Relaxed structures from a DFT study of an adlayer of CH3O on Ir(111)

They can include metastable forms and reference structures, such as a clean host or a free molecule. Learned potentials proposed many of the starting structures, and made any amorphous part.

A slab (C11H33Ir96O11), relaxed in rev-vdW-DF2 with the first 64 atoms held:
151
Lattice="10.9144 0 0 -5.4572 9.4522 0 0 0 27.5" pbc="T T F"
Ir 1.364 0.788 6
Ir 4.093 0.788 6
Ir 6.822 0.788 6
Ir 9.55 0.788 6
Ir 0 3.151 6
Ir 2.729 3.151 6
Ir 5.457 3.151 6
Ir 8.186 3.151 6
Ir -1.364 5.514 6
Ir 1.364 5.514 6
Ir 4.093 5.514 6
Ir 6.822 5.514 6
Ir -2.729 7.877 6
Ir 0 7.877 6
Ir 2.729 7.877 6
Ir 5.457 7.877 6
Ir 0 0 8.228
Ir 2.729 0 8.228
Ir 5.457 0 8.228
Ir 8.186 0 8.228
Ir -1.364 2.363 8.228
Ir 1.364 2.363 8.228
Ir 4.093 2.363 8.228
Ir 6.822 2.363 8.228
Ir -2.729 4.726 8.228
Ir 0 4.726 8.228
Ir 2.729 4.726 8.228
Ir 5.457 4.726 8.228
Ir -4.093 7.089 8.228
Ir -1.364 7.089 8.228
Ir 1.364 7.089 8.228
Ir 4.093 7.089 8.228
Ir 0 1.575 10.456
Ir 2.729 1.575 10.456
Ir 5.457 1.575 10.456
Ir 8.186 1.575 10.456
Ir -1.364 3.938 10.456
Ir 1.364 3.938 10.456
Ir 4.093 3.938 10.456
Ir 6.822 3.938 10.456
Ir -2.729 6.301 10.456
Ir 0 6.301 10.456
Ir 2.729 6.301 10.456
Ir 5.457 6.301 10.456
Ir -4.093 8.665 10.456
Ir -1.364 8.665 10.456
Ir 1.364 8.665 10.456
Ir 4.093 8.665 10.456
Ir 1.364 0.788 12.684
Ir 4.093 0.788 12.684
Ir 6.822 0.788 12.684
Ir 9.55 0.788 12.684
Ir 0 3.151 12.684
Ir 2.729 3.151 12.684
Ir 5.457 3.151 12.684
Ir 8.186 3.151 12.684
Ir -1.364 5.514 12.684
Ir 1.364 5.514 12.684
Ir 4.093 5.514 12.684
Ir 6.822 5.514 12.684
Ir -2.729 7.877 12.684
Ir 0 7.877 12.684
Ir 2.729 7.877 12.684
Ir 5.457 7.877 12.684
Ir 2.721 0.017 14.894
Ir 8.196 0.011 14.915
Ir 4.075 2.368 14.932
Ir 6.84 2.36 14.916
Ir 5.46 4.745 14.877
Ir -4.085 7.087 14.854
Ir -1.348 7.07 14.894
Ir 1.367 7.062 14.929
Ir 4.111 7.076 14.876
Ir -0.03 9.428 14.861
Ir -0.001 0.005 14.951
Ir -1.361 2.36 14.964
Ir 1.364 2.366 14.97
Ir -2.72 4.713 14.951
Ir 0.008 4.717 14.974
Ir 2.727 4.72 14.964
Ir 5.464 1.523 17.013
Ir -2.719 6.285 17.026
Ir -4.099 8.67 17.026
Ir 1.331 8.685 17.011
Ir 0.001 1.544 17.144
Ir -1.383 3.942 17.139
Ir 1.39 3.945 17.143
Ir 4.143 3.948 17.078
Ir 6.787 3.937 17.072
Ir 2.769 6.326 17.083
Ir 5.491 6.309 17.081
Ir 4.084 8.627 17.067
Ir -1.332 8.674 17.073
Ir 2.741 1.591 17.203
Ir 8.197 1.571 17.199
Ir 0.033 6.287 17.208
O -2.723 7.87 18.525
O 5.556 0.053 18.706
O 5.457 3.962 18.762
O 3.44 7.462 18.757
O 5.956 6.577 19.012
O 0.013 1.488 19.096
O 1.391 3.939 19.095
O -1.423 3.974 19.093
O 2.975 1.303 19.205
O 7.934 1.42 19.207
O -0.092 6.634 19.209
H -2.6 5.635 19.49
H -4.599 9.087 19.496
H 4.587 2.312 19.643
H 3.39 4.079 19.591
H 7.488 4.082 19.616
H 2.495 5.61 19.596
H 1.579 7.523 19.647
H 4.558 9.156 19.627
H 6.357 2.377 19.724
H 2.513 9.029 19.723
C 0.018 0.277 19.798
C 5.443 2.974 19.79
C 2.422 4.54 19.822
C -2.469 4.586 19.792
C 2.579 7.94 19.789
C -2.641 7.912 19.956
C 5.506 0.021 20.136
H 4.417 5.702 20.139
C 5.363 6.241 20.23
H -1.712 7.431 20.24
H -2.627 8.955 20.25
H 1.505 2.311 20.304
H 9.467 2.304 20.336
H 0.035 4.854 20.305
C 2.44 1.755 20.43
C 8.523 1.76 20.446
C 0.02 5.942 20.434
H -3.504 7.392 20.376
H 4.591 0.517 20.468
H 0.036 8.431 20.463
H 6.379 0.53 20.555
H 5.379 3.491 20.765
H 6.062 5.611 20.819
H 5.177 7.165 20.816
H 3.001 7.628 20.763
H 0.1 0.502 20.877
H 2.219 4.418 20.901
H -2.239 4.543 20.872
H 8.703 0.839 21.032
H 3.174 2.383 20.965
H 7.817 2.379 21.03
H 0.927 6.263 20.977
H 2.238 0.887 21.086
H -0.838 6.199 21.082

A slab (C11H33Ir96O11), relaxed in rev-vdW-DF2 with the first 64 atoms held:
151
Lattice="10.9144 0 0 -5.4572 9.4522 0 0 0 27.5" pbc="T T F"
Ir 1.364 0.788 6
Ir 4.093 0.788 6
Ir 6.822 0.788 6
Ir 9.55 0.788 6
Ir 0 3.151 6
Ir 2.729 3.151 6
Ir 5.457 3.151 6
Ir 8.186 3.151 6
Ir -1.364 5.514 6
Ir 1.364 5.514 6
Ir 4.093 5.514 6
Ir 6.822 5.514 6
Ir -2.729 7.877 6
Ir 0 7.877 6
Ir 2.729 7.877 6
Ir 5.457 7.877 6
Ir 0 0 8.228
Ir 2.729 0 8.228
Ir 5.457 0 8.228
Ir 8.186 0 8.228
Ir -1.364 2.363 8.228
Ir 1.364 2.363 8.228
Ir 4.093 2.363 8.228
Ir 6.822 2.363 8.228
Ir -2.729 4.726 8.228
Ir 0 4.726 8.228
Ir 2.729 4.726 8.228
Ir 5.457 4.726 8.228
Ir -4.093 7.089 8.228
Ir -1.364 7.089 8.228
Ir 1.364 7.089 8.228
Ir 4.093 7.089 8.228
Ir 0 1.575 10.456
Ir 2.729 1.575 10.456
Ir 5.457 1.575 10.456
Ir 8.186 1.575 10.456
Ir -1.364 3.938 10.456
Ir 1.364 3.938 10.456
Ir 4.093 3.938 10.456
Ir 6.822 3.938 10.456
Ir -2.729 6.301 10.456
Ir 0 6.301 10.456
Ir 2.729 6.301 10.456
Ir 5.457 6.301 10.456
Ir -4.093 8.665 10.456
Ir -1.364 8.665 10.456
Ir 1.364 8.665 10.456
Ir 4.093 8.665 10.456
Ir 1.364 0.788 12.684
Ir 4.093 0.788 12.684
Ir 6.822 0.788 12.684
Ir 9.55 0.788 12.684
Ir 0 3.151 12.684
Ir 2.729 3.151 12.684
Ir 5.457 3.151 12.684
Ir 8.186 3.151 12.684
Ir -1.364 5.514 12.684
Ir 1.364 5.514 12.684
Ir 4.093 5.514 12.684
Ir 6.822 5.514 12.684
Ir -2.729 7.877 12.684
Ir 0 7.877 12.684
Ir 2.729 7.877 12.684
Ir 5.457 7.877 12.684
Ir -1.335 2.358 14.907
Ir 1.394 2.363 14.907
Ir 4.082 2.367 14.921
Ir 6.816 2.368 14.925
Ir -2.717 4.717 14.943
Ir 2.696 4.734 14.876
Ir 5.476 4.724 14.854
Ir -4.093 7.088 14.934
Ir 4.081 7.113 14.883
Ir -2.696 9.441 14.887
Ir 2.713 9.425 14.948
Ir 5.449 9.443 14.859
Ir 0.003 4.734 14.961
Ir -1.343 7.078 14.975
Ir 1.359 7.075 14.966
Ir 0.009 9.416 14.969
Ir -0.002 1.56 17.001
Ir 8.179 1.583 17.041
Ir 4.093 3.978 16.989
Ir 2.74 6.299 17.045
Ir 5.454 6.328 17.019
Ir -4.111 8.653 17.015
Ir 2.813 1.614 17.132
Ir 5.471 1.608 17.095
Ir -1.358 3.915 17.098
Ir 6.841 3.916 17.139
Ir -2.767 6.29 17.11
Ir 1.387 3.912 17.167
Ir 0.009 6.258 17.217
Ir -1.365 8.606 17.174
Ir 1.379 8.689 17.188
Ir 4.09 8.662 17.184
O 1.347 0.764 18.537
O 3.956 5.566 18.628
O 4.286 1.612 18.807
H 8.398 2.04 19.055
O 1.816 3.505 19.111
O -1.388 3.763 19.065
O 6.425 4.093 19.083
O -2.885 6.251 19.052
O -1.917 8.654 19.078
O 4.491 9.043 19.132
O 0.376 6.133 19.154
O 1.434 8.569 19.169
H -0.774 1.788 19.295
H -4.202 7.811 19.359
C 9.332 2.495 19.539
H 4.674 3.511 19.561
H 6.346 1.053 19.685
H 6.067 6.181 19.651
C 6.962 6.813 19.747
C 4.357 2.521 19.885
C 7.004 0.237 20.008
H 8.031 0.604 20.033
C 1.4 0.759 19.971
C 3.606 5.614 20.016
H 2.708 6.238 20.126
H -1.392 6.611 20.119
H 2.335 1.215 20.287
C -0.442 6.119 20.299
H -0.299 8.438 20.342
C -1.319 8.816 20.329
H -4.095 9.189 20.346
H 0.557 1.324 20.375
H 3.386 2.567 20.378
C 1.271 3.752 20.373
C 6.986 3.939 20.356
H 7.97 4.421 20.438
H 3.398 4.611 20.374
C 4.231 8.544 20.408
H 0.22 3.464 20.456
H 3.261 8.04 20.495
H 5.099 2.144 20.609
H 9.152 2.505 20.633
H -0.685 5.101 20.621
H 4.444 6.027 20.588
H 4.144 0.408 20.66
H 7.069 2.88 20.654
H 1.359 4.799 20.672
H 5.023 7.852 20.744
H -3.673 6.883 20.819
H 1.275 9.388 21.039
H 1.832 3.154 21.12
H 6.297 4.423 21.077
H 0.124 6.621 21.107
H -1.919 8.252 21.07
H 4.235 9.396 21.12

A slab (C11H33Ir96O11), relaxed in rev-vdW-DF2 with the first 64 atoms held:
151
Lattice="10.9144 0 0 -5.4572 9.4522 0 0 0 27.5" pbc="T T F"
Ir 1.364 0.788 6
Ir 4.093 0.788 6
Ir 6.822 0.788 6
Ir 9.55 0.788 6
Ir 0 3.151 6
Ir 2.729 3.151 6
Ir 5.457 3.151 6
Ir 8.186 3.151 6
Ir -1.364 5.514 6
Ir 1.364 5.514 6
Ir 4.093 5.514 6
Ir 6.822 5.514 6
Ir -2.729 7.877 6
Ir 0 7.877 6
Ir 2.729 7.877 6
Ir 5.457 7.877 6
Ir 0 0 8.228
Ir 2.729 0 8.228
Ir 5.457 0 8.228
Ir 8.186 0 8.228
Ir -1.364 2.363 8.228
Ir 1.364 2.363 8.228
Ir 4.093 2.363 8.228
Ir 6.822 2.363 8.228
Ir -2.729 4.726 8.228
Ir 0 4.726 8.228
Ir 2.729 4.726 8.228
Ir 5.457 4.726 8.228
Ir -4.093 7.089 8.228
Ir -1.364 7.089 8.228
Ir 1.364 7.089 8.228
Ir 4.093 7.089 8.228
Ir 0 1.575 10.456
Ir 2.729 1.575 10.456
Ir 5.457 1.575 10.456
Ir 8.186 1.575 10.456
Ir -1.364 3.938 10.456
Ir 1.364 3.938 10.456
Ir 4.093 3.938 10.456
Ir 6.822 3.938 10.456
Ir -2.729 6.301 10.456
Ir 0 6.301 10.456
Ir 2.729 6.301 10.456
Ir 5.457 6.301 10.456
Ir -4.093 8.665 10.456
Ir -1.364 8.665 10.456
Ir 1.364 8.665 10.456
Ir 4.093 8.665 10.456
Ir 1.364 0.788 12.684
Ir 4.093 0.788 12.684
Ir 6.822 0.788 12.684
Ir 9.55 0.788 12.684
Ir 0 3.151 12.684
Ir 2.729 3.151 12.684
Ir 5.457 3.151 12.684
Ir 8.186 3.151 12.684
Ir -1.364 5.514 12.684
Ir 1.364 5.514 12.684
Ir 4.093 5.514 12.684
Ir 6.822 5.514 12.684
Ir -2.729 7.877 12.684
Ir 0 7.877 12.684
Ir 2.729 7.877 12.684
Ir 5.457 7.877 12.684
Ir 0.029 0.012 14.892
Ir 2.741 0.009 14.886
Ir 8.188 0.012 14.9
Ir -1.361 2.368 14.943
Ir 4.081 2.372 14.936
Ir 6.836 2.363 14.905
Ir 5.451 4.741 14.886
Ir -1.349 7.065 14.891
Ir 4.087 7.061 14.922
Ir 6.813 7.072 14.865
Ir -0.027 9.425 14.863
Ir 1.383 2.383 14.956
Ir 0.015 4.718 14.979
Ir 2.732 4.717 14.98
Ir 8.185 4.712 14.954
Ir 1.373 7.054 14.951
Ir 5.468 1.519 17.002
Ir -2.745 6.277 17.032
Ir -4.1 8.661 16.992
Ir 1.372 8.687 17.032
Ir 4.109 8.689 17.011
Ir 0.004 1.564 17.095
Ir -1.386 3.928 17.127
Ir 4.134 3.937 17.104
Ir 6.776 3.941 17.077
Ir 5.456 6.337 17.143
Ir -1.328 8.659 17.066
Ir 2.739 1.548 17.198
Ir 8.206 1.562 17.177
Ir 1.406 3.921 17.183
Ir 0.02 6.278 17.185
Ir 2.748 6.388 17.15
O -2.731 7.784 18.549
O 5.589 0.001 18.666
O 5.418 3.909 18.779
O -0.033 1.434 19.053
O 1.326 3.807 19.126
O -1.423 3.894 19.08
O -0.212 6.623 19.136
O 2.779 6.582 19.104
O 5.685 6.72 19.107
H 4.494 9.046 19.052
O 3.008 1.129 19.18
O 7.891 1.4 19.175
H -4.663 9.002 19.265
H -2.853 5.366 19.358
H 2.473 8.618 19.436
C 10.822 0.15 19.527
H 4.547 2.227 19.632
H 6.317 2.298 19.709
H 7.547 3.724 19.738
C 5.402 2.896 19.786
C -2.514 4.406 19.781
H 3.211 3.449 19.875
C 2.785 7.694 19.947
H 2.645 5.12 20.022
C -2.687 7.723 19.979
C 2.337 4.073 20.061
C 0.135 9.361 20.094
H -0.092 4.851 20.223
H 1.474 1.955 20.343
H 4.516 5.477 20.324
C 0.042 5.933 20.332
C 5.458 6.039 20.307
H -2.313 6.754 20.297
H -2.026 8.506 20.338
C 2.366 1.328 20.418
C 8.498 1.584 20.43
H 9.44 2.147 20.378
H 3.788 7.84 20.373
H -3.701 7.858 20.368
H 0.056 8.306 20.361
H 6.517 0.33 20.49
H 4.737 0.468 20.484
H 10.674 0.14 20.623
H 6.281 5.351 20.566
H 1.055 6.117 20.706
H 5.334 3.389 20.774
H -2.223 4.542 20.841
H 2.101 7.512 20.795
H 2.063 0.367 20.859
H 8.684 0.605 20.908
H 3.079 1.793 21.128
H 7.796 2.131 21.092
H 1.933 3.851 21.065
H -0.662 6.314 21.098
H 5.413 6.804 21.111

A slab (C12H36Ir96O12), relaxed in rev-vdW-DF2 with the first 64 atoms held:
156
Lattice="10.9144 0 0 -5.4572 9.4522 0 0 0 27.5" pbc="T T F"
Ir 1.364 0.788 6
Ir 4.093 0.788 6
Ir 6.822 0.788 6
Ir 9.55 0.788 6
Ir 0 3.151 6
Ir 2.729 3.151 6
Ir 5.457 3.151 6
Ir 8.186 3.151 6
Ir -1.364 5.514 6
Ir 1.364 5.514 6
Ir 4.093 5.514 6
Ir 6.822 5.514 6
Ir -2.729 7.877 6
Ir 0 7.877 6
Ir 2.729 7.877 6
Ir 5.457 7.877 6
Ir 0 0 8.228
Ir 2.729 0 8.228
Ir 5.457 0 8.228
Ir 8.186 0 8.228
Ir -1.364 2.363 8.228
Ir 1.364 2.363 8.228
Ir 4.093 2.363 8.228
Ir 6.822 2.363 8.228
Ir -2.729 4.726 8.228
Ir 0 4.726 8.228
Ir 2.729 4.726 8.228
Ir 5.457 4.726 8.228
Ir -4.093 7.089 8.228
Ir -1.364 7.089 8.228
Ir 1.364 7.089 8.228
Ir 4.093 7.089 8.228
Ir 0 1.575 10.456
Ir 2.729 1.575 10.456
Ir 5.457 1.575 10.456
Ir 8.186 1.575 10.456
Ir -1.364 3.938 10.456
Ir 1.364 3.938 10.456
Ir 4.093 3.938 10.456
Ir 6.822 3.938 10.456
Ir -2.729 6.301 10.456
Ir 0 6.301 10.456
Ir 2.729 6.301 10.456
Ir 5.457 6.301 10.456
Ir -4.093 8.665 10.456
Ir -1.364 8.665 10.456
Ir 1.364 8.665 10.456
Ir 4.093 8.665 10.456
Ir 1.364 0.788 12.684
Ir 4.093 0.788 12.684
Ir 6.822 0.788 12.684
Ir 9.55 0.788 12.684
Ir 0 3.151 12.684
Ir 2.729 3.151 12.684
Ir 5.457 3.151 12.684
Ir 8.186 3.151 12.684
Ir -1.364 5.514 12.684
Ir 1.364 5.514 12.684
Ir 4.093 5.514 12.684
Ir 6.822 5.514 12.684
Ir -2.729 7.877 12.684
Ir 0 7.877 12.684
Ir 2.729 7.877 12.684
Ir 5.457 7.877 12.684
Ir 8.194 0.002 14.843
Ir 1.357 7.093 14.838
Ir 5.428 0.008 14.92
Ir 1.382 2.339 14.931
Ir -1.36 2.373 14.859
Ir 6.788 2.379 14.93
Ir 0.004 4.733 14.858
Ir 2.728 4.695 14.936
Ir -1.391 7.081 14.929
Ir 4.098 7.06 14.924
Ir -5.441 9.426 14.941
Ir 2.721 -0.001 14.998
Ir 4.077 2.356 14.956
Ir 5.459 4.725 14.986
Ir 8.169 4.717 14.958
Ir 6.813 7.087 14.97
Ir -0.05 1.544 17.05
Ir 8.183 1.576 16.997
Ir -1.309 3.944 17.04
Ir 0.038 6.32 17.022
Ir 1.397 8.684 16.987
Ir 5.488 1.539 17.119
Ir 1.34 3.891 17.084
Ir 4.089 3.949 17.125
Ir -2.688 6.264 17.105
Ir 2.678 6.306 17.051
Ir -1.327 8.628 17.116
Ir 4.054 8.653 17.068
Ir 2.734 1.588 17.237
Ir 6.824 3.895 17.18
Ir 5.446 6.33 17.17
Ir -4.106 8.709 17.201
O 1.302 6.311 18.746
O 0.166 4.025 18.83
O 3.023 8.518 18.848
H 8.416 1.287 18.85
O -0.419 1.386 18.987
O -2.813 6.271 19.029
O -0.799 8.155 18.966
O 5.439 1.565 19.071
O 7.092 3.879 19.148
O 4.245 3.965 19.064
O 5.204 6.76 19.077
O 2.432 1.655 19.214
H 9.109 2.918 19.24
O -4.001 8.593 19.154
C 9.291 1.849 19.395
H 3.477 5.801 19.515
H 2.326 4.454 19.569
H -0.895 5.923 19.625
H 0.823 9.216 19.56
H -2.009 4.554 19.78
C 3.352 4.745 19.788
C 6.206 0.789 19.928
C -1.913 5.635 19.875
H 7.213 1.18 20.041
C 1.231 6.733 20.089
H 3.774 0.069 20.192
C 0.311 3.642 20.188
H 5.568 5.11 20.199
H 1.199 7.814 20.199
C -1.429 8.469 20.17
C 3.459 8.576 20.185
H 4.381 9.143 20.248
H 4.107 2.19 20.345
H 0.739 2.643 20.277
C 5.676 6.183 20.253
H -2.326 7.87 20.292
H 0.702 0.634 20.414
C 3.032 2.014 20.433
H 6.719 6.447 20.449
C -4.347 9.073 20.421
H 9.124 1.587 20.457
C 6.84 3.519 20.473
H 0.339 6.321 20.572
H 2.099 6.358 20.643
H 3.623 7.578 20.604
H 5.803 3.2 20.652
H -0.669 3.648 20.689
H 0.933 4.375 20.721
H 7.513 2.72 20.816
H 2.693 9.071 20.808
H 5.734 0.798 20.929
H 2.56 2.908 20.852
H 3.569 4.629 20.868
H -2.146 5.918 20.922
H 5.861 8.387 20.898
H -0.73 8.243 20.998
H 7.063 4.382 21.126
H 5.054 6.55 21.093
H -3.457 9.068 21.07
H 2.844 1.218 21.175

A slab (C12H36Ir96O12), relaxed in rev-vdW-DF2 with the first 64 atoms held:
156
Lattice="10.9144 0 0 -5.4572 9.4522 0 0 0 27.5" pbc="T T F"
Ir 1.364 0.788 6
Ir 4.093 0.788 6
Ir 6.822 0.788 6
Ir 9.55 0.788 6
Ir 0 3.151 6
Ir 2.729 3.151 6
Ir 5.457 3.151 6
Ir 8.186 3.151 6
Ir -1.364 5.514 6
Ir 1.364 5.514 6
Ir 4.093 5.514 6
Ir 6.822 5.514 6
Ir -2.729 7.877 6
Ir 0 7.877 6
Ir 2.729 7.877 6
Ir 5.457 7.877 6
Ir 0 0 8.228
Ir 2.729 0 8.228
Ir 5.457 0 8.228
Ir 8.186 0 8.228
Ir -1.364 2.363 8.228
Ir 1.364 2.363 8.228
Ir 4.093 2.363 8.228
Ir 6.822 2.363 8.228
Ir -2.729 4.726 8.228
Ir 0 4.726 8.228
Ir 2.729 4.726 8.228
Ir 5.457 4.726 8.228
Ir -4.093 7.089 8.228
Ir -1.364 7.089 8.228
Ir 1.364 7.089 8.228
Ir 4.093 7.089 8.228
Ir 0 1.575 10.456
Ir 2.729 1.575 10.456
Ir 5.457 1.575 10.456
Ir 8.186 1.575 10.456
Ir -1.364 3.938 10.456
Ir 1.364 3.938 10.456
Ir 4.093 3.938 10.456
Ir 6.822 3.938 10.456
Ir -2.729 6.301 10.456
Ir 0 6.301 10.456
Ir 2.729 6.301 10.456
Ir 5.457 6.301 10.456
Ir -4.093 8.665 10.456
Ir -1.364 8.665 10.456
Ir 1.364 8.665 10.456
Ir 4.093 8.665 10.456
Ir 1.364 0.788 12.684
Ir 4.093 0.788 12.684
Ir 6.822 0.788 12.684
Ir 9.55 0.788 12.684
Ir 0 3.151 12.684
Ir 2.729 3.151 12.684
Ir 5.457 3.151 12.684
Ir 8.186 3.151 12.684
Ir -1.364 5.514 12.684
Ir 1.364 5.514 12.684
Ir 4.093 5.514 12.684
Ir 6.822 5.514 12.684
Ir -2.729 7.877 12.684
Ir 0 7.877 12.684
Ir 2.729 7.877 12.684
Ir 5.457 7.877 12.684
Ir 10.9 0.003 14.946
Ir -1.372 2.376 14.935
Ir 1.363 2.369 14.923
Ir 4.105 2.375 14.869
Ir -0.015 4.72 14.868
Ir 2.751 4.731 14.877
Ir 5.454 4.725 14.922
Ir -1.354 7.097 14.938
Ir 1.407 7.099 14.917
Ir 4.083 7.121 14.945
Ir -2.757 9.427 14.882
Ir 0.012 9.447 14.865
Ir 8.179 0.028 14.967
Ir 6.818 2.385 14.965
Ir 8.188 4.72 14.974
Ir 6.81 7.086 14.95
Ir 2.725 1.561 17.002
Ir 5.446 1.553 17.044
Ir 1.372 3.938 17.01
Ir -0.007 6.293 17.014
Ir -1.365 8.668 17.04
Ir 0.04 1.575 17.084
Ir 8.15 1.617 17.091
Ir 4.078 3.857 17.118
Ir -2.692 6.302 17.098
Ir 2.776 6.336 17.133
Ir 5.423 6.321 17.068
Ir 1.343 8.628 17.13
Ir -1.335 3.918 17.203
Ir 6.789 3.983 17.158
Ir -4.067 8.635 17.157
Ir 4.059 8.736 17.18
O 1.412 5.425 18.58
O 4.226 0.686 18.681
O 4.312 6.022 18.789
O 0.066 1.554 19.01
O 8.211 1.911 19.006
O 3.552 3.401 19.035
O -2.661 6.412 19.028
O 6.354 4.312 19.078
O 0.769 8.365 19.061
O -4.345 8.593 19.121
O 3.705 8.757 19.141
O -0.755 4.003 19.163
H 2.048 1.115 19.292
H 6.689 0.636 19.484
H 6.29 2.36 19.509
H 1.624 2.796 19.5
H -0.761 5.828 19.508
H -1.032 7.577 19.551
C 7.068 1.619 19.741
C 1.259 1.78 19.67
C -1.49 6.604 19.762
H 5.309 7.48 19.833
H 8.219 4.258 19.886
C 1.555 5.212 19.988
C 4.752 6.57 20.017
C 4.329 0.666 20.11
H 1.628 4.153 20.201
C 7.197 4.423 20.187
H 2.291 7.527 20.192
H -2.564 8.457 20.183
C 4.01 3.581 20.344
H 2.462 5.702 20.331
C 1.351 8.064 20.297
C -3.632 8.382 20.309
H 9.267 0.931 20.436
C 4.108 9.339 20.355
H 3.373 0.963 20.547
H 5.08 1.37 20.453
H 5.035 3.237 20.511
C -0.923 3.55 20.484
H 0.691 5.617 20.516
H 5.388 5.824 20.497
H -0.852 9.125 20.47
H 5.181 9.289 20.526
H 9.29 2.717 20.584
H 3.961 4.616 20.687
H 7.125 5.416 20.653
H 3.904 6.783 20.684
H 1.114 1.591 20.751
H 7.314 1.669 20.821
H -1.743 6.524 20.839
H -3.862 7.401 20.753
H 0.041 3.232 20.902
H 0.632 7.465 20.882
H 1.554 8.973 20.887
H 3.343 2.997 21.009
H 6.911 3.685 20.96
H -3.941 9.146 21.049
H -1.272 4.383 21.127
H 3.612 8.771 21.164

A slab (C12H36Ir96O12), relaxed in rev-vdW-DF2 with the first 64 atoms held:
156
Lattice="10.9144 0 0 -5.4572 9.4522 0 0 0 27.5" pbc="T T F"
Ir 1.364 0.788 6
Ir 4.093 0.788 6
Ir 6.822 0.788 6
Ir 9.55 0.788 6
Ir 0 3.151 6
Ir 2.729 3.151 6
Ir 5.457 3.151 6
Ir 8.186 3.151 6
Ir -1.364 5.514 6
Ir 1.364 5.514 6
Ir 4.093 5.514 6
Ir 6.822 5.514 6
Ir -2.729 7.877 6
Ir 0 7.877 6
Ir 2.729 7.877 6
Ir 5.457 7.877 6
Ir 0 0 8.228
Ir 2.729 0 8.228
Ir 5.457 0 8.228
Ir 8.186 0 8.228
Ir -1.364 2.363 8.228
Ir 1.364 2.363 8.228
Ir 4.093 2.363 8.228
Ir 6.822 2.363 8.228
Ir -2.729 4.726 8.228
Ir 0 4.726 8.228
Ir 2.729 4.726 8.228
Ir 5.457 4.726 8.228
Ir -4.093 7.089 8.228
Ir -1.364 7.089 8.228
Ir 1.364 7.089 8.228
Ir 4.093 7.089 8.228
Ir 0 1.575 10.456
Ir 2.729 1.575 10.456
Ir 5.457 1.575 10.456
Ir 8.186 1.575 10.456
Ir -1.364 3.938 10.456
Ir 1.364 3.938 10.456
Ir 4.093 3.938 10.456
Ir 6.822 3.938 10.456
Ir -2.729 6.301 10.456
Ir 0 6.301 10.456
Ir 2.729 6.301 10.456
Ir 5.457 6.301 10.456
Ir -4.093 8.665 10.456
Ir -1.364 8.665 10.456
Ir 1.364 8.665 10.456
Ir 4.093 8.665 10.456
Ir 1.364 0.788 12.684
Ir 4.093 0.788 12.684
Ir 6.822 0.788 12.684
Ir 9.55 0.788 12.684
Ir 0 3.151 12.684
Ir 2.729 3.151 12.684
Ir 5.457 3.151 12.684
Ir 8.186 3.151 12.684
Ir -1.364 5.514 12.684
Ir 1.364 5.514 12.684
Ir 4.093 5.514 12.684
Ir 6.822 5.514 12.684
Ir -2.729 7.877 12.684
Ir 0 7.877 12.684
Ir 2.729 7.877 12.684
Ir 5.457 7.877 12.684
Ir 8.181 0.003 14.847
Ir -0.005 4.729 14.847
Ir 5.422 0.025 14.884
Ir 10.91 0 14.945
Ir -1.363 2.362 14.853
Ir 1.362 2.368 14.945
Ir 6.783 2.381 14.884
Ir 2.724 4.726 14.945
Ir 8.151 4.751 14.884
Ir -1.403 7.107 14.884
Ir 1.366 7.088 14.853
Ir 4.091 7.094 14.945
Ir 2.691 0.022 15.026
Ir 4.052 2.386 14.999
Ir 5.42 4.748 15.026
Ir 6.78 7.113 14.999
Ir 8.187 1.564 16.982
Ir -1.354 3.944 16.982
Ir 0.001 6.29 16.982
Ir 1.375 8.67 16.982
Ir 5.542 1.527 17.088
Ir -0.054 1.606 17.086
Ir 6.891 3.898 17.059
Ir 1.314 3.967 17.068
Ir -2.644 6.252 17.088
Ir 2.675 6.332 17.086
Ir -1.295 8.624 17.059
Ir 4.043 8.693 17.069
Ir 4.141 3.922 17.25
Ir 2.767 1.541 17.255
Ir 5.495 6.266 17.256
Ir -4.044 8.649 17.252
O 3.132 2.916 18.919
O 7.672 3.447 18.888
O 0.546 4.409 18.895
O 5.861 7.642 18.918
O -0.514 8.172 18.888
O 3.277 9.135 18.896
O 2.306 0.244 18.961
O 5.549 1.522 19.034
O -0.074 1.618 19.027
O 5.034 4.97 18.961
O -2.636 6.247 19.035
O 2.655 6.344 19.027
H 7.44 1.446 19.83
H 8.948 1.692 19.82
H -1.087 3.217 19.818
H -1.627 4.648 19.834
H -0.746 6.171 19.833
H 0.762 6.42 19.817
H 1.643 7.944 19.819
H 1.103 9.373 19.829
C 6.454 0.998 19.945
C -0.981 2.141 19.935
C -1.732 5.725 19.947
C 1.748 6.867 19.935
C 1.759 0.557 20.233
C 3.686 2.595 20.192
C 7.201 3.717 20.178
C 0.997 4.149 20.192
C 4.488 5.284 20.233
C 6.416 7.32 20.192
C -0.985 8.444 20.177
C 3.726 8.876 20.194
H 3.791 1.525 20.322
H 4.666 3.037 20.323
H 6.522 6.25 20.32
H -3.519 7.763 20.322
H 0.78 0.113 20.371
H 4.386 0.063 20.355
H 1.652 1.626 20.375
H 1.08 3.081 20.383
H 6.229 3.258 20.355
H 1.964 4.612 20.383
H 3.51 4.839 20.373
H 7.115 4.788 20.358
H 4.381 6.353 20.375
H 3.809 7.807 20.385
H -1.956 7.985 20.355
H 4.691 9.339 20.387
H 7.918 3.301 20.911
H 0.268 4.57 20.912
H -0.267 8.03 20.91
H 2.995 9.295 20.912
H 2.439 0.164 21.009
H 6.08 1.214 20.967
H -0.608 1.927 20.959
H 3.014 2.983 20.974
H 5.168 4.892 21.009
H -2.108 5.943 20.969
H 2.119 6.651 20.958
H 5.743 7.708 20.974
